Relaxed structures from a DFT study of TiBr4 adsorbed on bare RuAl(110)

They can include metastable forms and reference structures, such as a clean host or a free molecule. Learned potentials proposed many of the starting structures, and made any amorphous part.

A slab (Al32Br4Ru32Ti), relaxed in r2SCAN+rVV10 with the first 32 atoms held:
69
Lattice="11.9071 0 0 -5.9535 8.4196 0 0 0 27" pbc="T T F"
Al 1.488 0 5
Al 4.465 0 5
Al 7.442 0 5
Al 10.419 0 5
Ru 0 2.105 5
Ru 2.977 2.105 5
Ru 5.954 2.105 5
Ru 8.93 2.105 5
Al -1.488 4.21 5
Al 1.488 4.21 5
Al 4.465 4.21 5
Al 7.442 4.21 5
Ru -2.977 6.315 5
Ru 0 6.315 5
Ru 2.977 6.315 5
Ru 5.954 6.315 5
Ru 0 0 7.105
Ru 2.977 0 7.105
Ru 5.954 0 7.105
Ru 8.93 0 7.105
Al -1.488 2.105 7.105
Al 1.488 2.105 7.105
Al 4.465 2.105 7.105
Al 7.442 2.105 7.105
Ru -2.977 4.21 7.105
Ru 0 4.21 7.105
Ru 2.977 4.21 7.105
Ru 5.954 4.21 7.105
Al -4.465 6.315 7.105
Al -1.488 6.315 7.105
Al 1.488 6.315 7.105
Al 4.465 6.315 7.105
Al 10.439 0.001 9.215
Ru -0.002 2.114 9.191
Ru 2.981 2.107 9.201
Ru 5.952 2.108 9.191
Ru 8.928 2.093 9.213
Al -1.493 4.192 9.215
Al 1.503 4.218 9.241
Al 4.45 4.214 9.18
Al 7.451 4.19 9.198
Ru -2.98 6.304 9.221
Ru 0.013 6.298 9.176
Ru 2.985 6.321 9.191
Ru 5.94 6.304 9.181
Al -4.534 8.412 9.168
Al -1.418 8.408 9.17
Al 1.469 8.418 9.214
Al 1.486 2.085 11.218
Ru 5.9 4.209 11.249
Al -1.433 6.249 11.21
Al 7.391 6.258 11.215
Al 1.498 6.383 11.243
Ru -2.976 8.382 11.249
Ru 8.938 0.031 11.266
Al -1.459 2.11 11.294
Al 4.465 2.117 11.261
Al 7.408 2.1 11.293
Ru 8.923 4.171 11.342
Al 4.457 6.353 11.29
Ru 0.062 4.212 11.352
Ru 2.99 4.233 11.4
Ru -5.909 8.407 11.428
Ru -0.048 8.396 11.418
Ti -2.98 7.963 13.339
Br 1.481 3.975 13.473
Br -2.999 5.458 13.739
Br 0.656 0.245 13.999
Br 5.284 0.232 14.017

A slab (Al32Br4Ru32Ti), relaxed in rev-vdW-DF2 with the first 32 atoms held:
69
Lattice="11.9714 0 0 -5.9857 8.465 0 0 0 27.1458" pbc="T T F"
Al 1.496 0 5.027
Al 4.489 0 5.027
Al 7.482 0 5.027
Al 10.475 0 5.027
Ru 0 2.116 5.027
Ru 2.993 2.116 5.027
Ru 5.986 2.116 5.027
Ru 8.978 2.116 5.027
Al -1.496 4.233 5.027
Al 1.496 4.233 5.027
Al 4.489 4.233 5.027
Al 7.482 4.233 5.027
Ru -2.993 6.349 5.027
Ru 0 6.349 5.027
Ru 2.993 6.349 5.027
Ru 5.986 6.349 5.027
Ru 0 0 7.143
Ru 2.993 0 7.143
Ru 5.986 0 7.143
Ru 8.978 0 7.143
Al -1.496 2.116 7.143
Al 1.496 2.116 7.143
Al 4.489 2.116 7.143
Al 7.482 2.116 7.143
Ru -2.993 4.233 7.143
Ru 0 4.233 7.143
Ru 2.993 4.233 7.143
Ru 5.986 4.233 7.143
Al -4.489 6.349 7.143
Al -1.496 6.349 7.143
Al 1.496 6.349 7.143
Al 4.489 6.349 7.143
Al 1.581 0.001 9.195
Al 10.39 0 9.195
Ru 3.009 2.123 9.235
Ru 8.963 2.124 9.231
Al -1.482 4.243 9.243
Al 1.481 4.241 9.244
Al 4.505 4.224 9.244
Al 7.468 4.223 9.243
Ru -2.978 6.341 9.231
Ru 2.977 6.342 9.235
Al 4.479 0.001 9.258
Al 7.492 -0.001 9.258
Ru 0 2.116 9.29
Ru 5.986 2.111 9.257
Ru 5.986 6.349 9.29
Ru 0 6.354 9.257
Ru 0 0 11.221
Ru 5.986 0 11.316
Al 1.538 2.145 11.327
Al 10.43 2.142 11.316
Ru -2.993 4.232 11.306
Ru 2.993 4.233 11.3
Al -4.444 6.324 11.316
Al 4.448 6.32 11.327
Ru 2.963 0.003 11.446
Al 4.489 2.104 11.375
Al 7.484 2.1 11.373
Ru 5.991 4.203 11.393
Ru -0.005 4.262 11.393
Al -1.499 6.365 11.373
Al 1.496 6.362 11.375
Ru 3.024 8.462 11.446
Ti 0.001 -0.001 13.354
Br 0.047 2.741 13.726
Br 5.941 5.723 13.726
Br 9.5 0.041 14.027
Br -3.513 8.424 14.026

A slab (Al32Br4Ru32Ti), relaxed in vdW-DF2 with the first 32 atoms held:
69
Lattice="12.2309 0 0 -6.1155 8.6486 0 0 0 27.7344" pbc="T T F"
Al 1.528 0 5.136
Al 4.586 0 5.136
Al 7.644 0 5.136
Al 10.702 0 5.136
Ru 0 2.162 5.136
Ru 3.058 2.162 5.136
Ru 6.116 2.162 5.136
Ru 9.173 2.162 5.136
Al -1.529 4.324 5.136
Al 1.529 4.324 5.136
Al 4.586 4.324 5.136
Al 7.644 4.324 5.136
Ru -3.058 6.487 5.136
Ru 0 6.487 5.136
Ru 3.058 6.487 5.136
Ru 6.116 6.487 5.136
Ru 0 0 7.298
Ru 3.058 0 7.298
Ru 6.116 0 7.298
Ru 9.173 0 7.298
Al -1.528 2.162 7.298
Al 1.529 2.162 7.298
Al 4.586 2.162 7.298
Al 7.644 2.162 7.298
Ru -3.058 4.324 7.298
Ru 0 4.324 7.298
Ru 3.058 4.324 7.298
Ru 6.116 4.324 7.298
Al -4.586 6.487 7.298
Al -1.528 6.487 7.298
Al 1.529 6.487 7.298
Al 4.586 6.487 7.298
Al 1.611 0 9.405
Al 10.62 0 9.405
Ru 3.073 2.166 9.428
Ru 6.116 2.159 9.45
Ru 9.157 2.167 9.424
Al -1.514 4.335 9.444
Al 1.513 4.333 9.445
Al 4.603 4.315 9.445
Al 7.629 4.314 9.445
Ru -3.042 6.482 9.424
Ru 3.042 6.483 9.428
Al 4.574 0.001 9.456
Al 7.657 -0.001 9.456
Ru 0 2.16 9.487
Ru 0 6.49 9.45
Ru 6.115 6.489 9.486
Ru 0 0 11.541
Al 10.649 2.187 11.538
Ru 3.058 4.325 11.547
Al -4.533 6.462 11.538
Ru 6.115 0 11.557
Al 1.579 2.189 11.552
Al 4.59 2.153 11.613
Al 7.642 2.151 11.61
Ru -3.058 4.324 11.554
Ru 6.119 4.296 11.646
Ru -0.004 4.354 11.645
Al -1.527 6.498 11.61
Al 1.526 6.497 11.613
Al 4.537 6.46 11.552
Ru 3.036 0.001 11.697
Ru 3.079 8.648 11.697
Ti -0.001 0.001 13.736
Br 0.052 2.765 14.185
Br 6.062 5.887 14.185
Br 9.692 0.045 14.41
Br -3.578 8.607 14.41

A slab (Al32Br4Ru32Ti), relaxed in rev-vdW-DF2 with the first 32 atoms held:
69
Lattice="11.9714 0 0 -5.9857 8.465 0 0 0 27.1458" pbc="T T F"
Al 1.496 0 5.027
Al 4.489 0 5.027
Al 7.482 0 5.027
Al 10.475 0 5.027
Ru 0 2.116 5.027
Ru 2.993 2.116 5.027
Ru 5.986 2.116 5.027
Ru 8.978 2.116 5.027
Al -1.496 4.233 5.027
Al 1.496 4.233 5.027
Al 4.489 4.233 5.027
Al 7.482 4.233 5.027
Ru -2.993 6.349 5.027
Ru 0 6.349 5.027
Ru 2.993 6.349 5.027
Ru 5.986 6.349 5.027
Ru 0 0 7.143
Ru 2.993 0 7.143
Ru 5.986 0 7.143
Ru 8.978 0 7.143
Al -1.496 2.116 7.143
Al 1.496 2.116 7.143
Al 4.489 2.116 7.143
Al 7.482 2.116 7.143
Ru -2.993 4.233 7.143
Ru 0 4.233 7.143
Ru 2.993 4.233 7.143
Ru 5.986 4.233 7.143
Al -4.489 6.349 7.143
Al -1.496 6.349 7.143
Al 1.496 6.349 7.143
Al 4.489 6.349 7.143
Al 1.562 0.013 9.218
Al 10.414 0.008 9.217
Ru 3.006 2.135 9.225
Ru 5.994 2.106 9.239
Ru 8.965 2.125 9.228
Al 7.463 4.226 9.227
Al -1.489 4.252 9.241
Ru -2.995 6.343 9.239
Ru 2.99 6.341 9.235
Ru 5.995 6.348 9.244
Al 4.464 0.002 9.259
Ru -0.003 2.128 9.27
Al 4.511 4.226 9.28
Al 1.493 4.251 9.265
Ru -0.002 6.361 9.263
Al 1.523 8.463 9.257
Ru 0.005 0.048 11.313
Al 4.502 2.047 11.323
Al 1.549 2.201 11.289
Al 10.42 2.175 11.286
Ru 8.922 4.24 11.295
Al 7.475 6.343 11.34
Al 4.498 6.376 11.282
Ru 0.012 8.435 11.305
Al 7.477 2.08 11.377
Ru 3.068 4.241 11.385
Ru 5.999 4.211 11.45
Ru -0.022 4.284 11.386
Al 1.529 6.341 11.381
Al -1.54 6.366 11.377
Ru 2.941 0.031 11.457
Ru 9.025 0.009 11.469
Ti -0.006 0.484 13.421
Br 4.474 4.402 13.544
Br -0.03 2.998 13.809
Br -3.671 8.241 14.064
Br 3.653 8.224 14.051

A slab (Al32Br4Ru32Ti), relaxed in vdW-DF2 with the first 32 atoms held:
69
Lattice="12.2309 0 0 -6.1155 8.6486 0 0 0 27.7344" pbc="T T F"
Al 1.528 0 5.136
Al 4.586 0 5.136
Al 7.644 0 5.136
Al 10.702 0 5.136
Ru 0 2.162 5.136
Ru 3.058 2.162 5.136
Ru 6.116 2.162 5.136
Ru 9.173 2.162 5.136
Al -1.529 4.324 5.136
Al 1.529 4.324 5.136
Al 4.586 4.324 5.136
Al 7.644 4.324 5.136
Ru -3.058 6.487 5.136
Ru 0 6.487 5.136
Ru 3.058 6.487 5.136
Ru 6.116 6.487 5.136
Ru 0 0 7.298
Ru 3.058 0 7.298
Ru 6.116 0 7.298
Ru 9.173 0 7.298
Al -1.528 2.162 7.298
Al 1.529 2.162 7.298
Al 4.586 2.162 7.298
Al 7.644 2.162 7.298
Ru -3.058 4.324 7.298
Ru 0 4.324 7.298
Ru 3.058 4.324 7.298
Ru 6.116 4.324 7.298
Al -4.586 6.487 7.298
Al -1.528 6.487 7.298
Al 1.529 6.487 7.298
Al 4.586 6.487 7.298
Al 1.594 0.012 9.423
Al 10.641 0.009 9.424
Ru 3.072 2.179 9.417
Ru 6.122 2.153 9.436
Ru 9.157 2.167 9.422
Al -1.521 4.342 9.441
Al 7.621 4.316 9.43
Ru -3.06 6.481 9.436
Ru 3.054 6.477 9.43
Ru 6.126 6.49 9.436
Ru -0.001 2.175 9.467
Al 1.529 4.343 9.473
Al 4.61 4.32 9.485
Ru -0.002 6.493 9.456
Al -1.557 8.645 9.457
Al 1.558 8.644 9.456
Al 1.599 2.247 11.518
Al 10.631 2.218 11.513
Ru 9.114 4.333 11.542
Al 4.6 6.531 11.494
Ru 0.015 8.609 11.55
Ru 0.009 0.079 11.618
Al 4.598 2.068 11.55
Al 7.634 2.127 11.617
Ru 3.146 4.334 11.64
Ru -0.022 4.367 11.636
Al -1.569 6.493 11.619
Al 1.565 6.463 11.622
Al 7.624 6.474 11.57
Ru 3.01 0.013 11.698
Ru 9.208 0.002 11.714
Ru 6.115 4.309 11.709
Ti -0.013 0.556 13.794
Br 4.572 4.329 13.948
Br -0.045 3.072 14.298
Br -3.83 8.419 14.528
Br 3.796 8.391 14.498
